Relaxed structures from a DFT study of Si on Ti's site in TiN (Fm-3m)

They can include metastable forms and reference structures, such as a clean host or a free molecule. Learned potentials proposed many of the starting structures, and made any amorphous part.

A periodic cell (N64SiTi63), relaxed in PBEsol:
128
Lattice="0 8.4076 8.4076 8.4076 0 8.4076 8.4076 8.4076 0" pbc="T T T"
N 8.406 8.409 1.94
N 2.102 2.105 2.103
N 4.202 4.205 2.101
N 6.302 6.305 2.103
Ti 8.405 6.29 2.118
Ti 10.524 8.409 2.119
Ti 4.201 0.002 4.203
N 4.202 2.103 4.203
N 2.099 4.205 4.203
Ti 4.201 4.205 4.203
N 6.304 4.205 4.203
Ti 8.406 4.205 4.203
N 4.202 6.307 4.203
Ti 6.31 6.314 4.197
N 8.405 6.314 4.204
Ti 10.501 6.315 4.197
N 6.311 8.409 4.204
Ti 8.406 8.409 4.214
N 10.5 8.409 4.204
Ti 6.31 10.504 4.197
N 8.405 10.504 4.204
Ti 10.501 10.504 4.197
Ti 6.287 0.001 6.287
N 6.302 2.105 6.303
Ti 8.405 2.121 6.288
N 4.202 4.205 6.305
Ti 6.311 4.199 6.312
N 8.405 4.206 6.312
Ti 10.499 4.199 6.312
N 2.102 6.305 6.303
Ti 4.196 6.314 6.313
N 6.299 6.303 6.301
Ti 8.404 6.298 6.297
N 10.512 6.303 6.301
Ti 12.617 6.314 6.313
N 4.202 8.409 6.312
Ti 6.295 8.409 6.296
N 8.406 8.409 6.302
Ti 10.516 8.409 6.295
N 12.608 8.409 6.312
Ti 4.196 10.504 6.313
N 6.299 10.515 6.301
Ti 8.405 10.52 6.297
N 10.512 10.515 6.301
Ti 12.617 10.504 6.313
Ti 6.311 12.62 6.312
N 8.405 12.612 6.312
Ti 10.499 12.62 6.312
Si 8.406 0.001 8.407
N 8.406 1.942 8.407
Ti 6.286 2.121 8.407
Ti 10.525 2.121 8.407
Ti 4.201 4.205 8.407
N 6.311 4.206 8.407
Ti 8.406 4.215 8.407
N 10.5 4.206 8.407
Ti 12.608 4.205 8.407
Ti 2.118 6.29 8.407
N 4.202 6.314 8.407
Ti 6.294 6.299 8.407
N 8.406 6.304 8.407
Ti 10.517 6.298 8.407
N 12.608 6.314 8.407
Ti 14.693 6.29 8.407
N 1.938 8.409 8.407
Ti 4.212 8.409 8.407
N 6.3 8.409 8.407
Ti 8.406 8.41 8.407
N 10.511 8.409 8.407
Ti 12.598 8.409 8.407
N 14.873 8.409 8.407
N 4.202 10.504 8.407
Ti 6.294 10.519 8.407
N 8.406 10.514 8.407
Ti 10.517 10.52 8.407
N 12.608 10.504 8.407
N 6.311 12.612 8.407
Ti 8.406 12.602 8.407
N 10.5 12.612 8.407
N 8.406 14.876 8.407
Ti 8.405 2.121 10.526
Ti 6.311 4.199 10.503
N 8.405 4.206 10.502
Ti 10.499 4.199 10.502
Ti 4.196 6.314 10.501
N 6.299 6.303 10.513
Ti 8.405 6.298 10.518
N 10.512 6.303 10.513
Ti 12.617 6.314 10.501
N 4.202 8.409 10.502
Ti 6.295 8.409 10.518
N 8.406 8.409 10.512
Ti 10.515 8.409 10.519
N 12.608 8.409 10.502
Ti 14.694 8.409 10.527
Ti 4.196 10.504 10.501
N 6.299 10.515 10.513
Ti 8.405 10.52 10.517
N 10.512 10.515 10.513
Ti 12.617 10.504 10.501
N 14.709 10.513 10.511
Ti 6.311 12.62 10.502
N 8.405 12.612 10.502
Ti 10.499 12.62 10.502
N 12.609 12.613 10.509
N 10.509 14.713 10.511
Ti 8.406 4.205 12.611
Ti 6.31 6.314 12.618
N 8.405 6.314 12.61
Ti 10.501 6.315 12.618
N 6.311 8.409 12.61
Ti 8.406 8.409 12.6
N 10.5 8.409 12.61
Ti 12.608 8.41 12.611
Ti 6.31 10.504 12.618
N 8.405 10.504 12.61
Ti 10.501 10.504 12.618
N 12.609 10.511 12.611
N 10.507 12.613 12.611
Ti 12.608 12.612 12.611
N 14.711 12.613 12.611
N 12.609 14.715 12.611
Ti 8.405 6.29 14.696
Ti 10.524 8.409 14.695
N 10.509 10.513 14.711
N 12.609 12.613 14.713
N 14.709 14.713 14.711
N 8.406 8.409 14.874
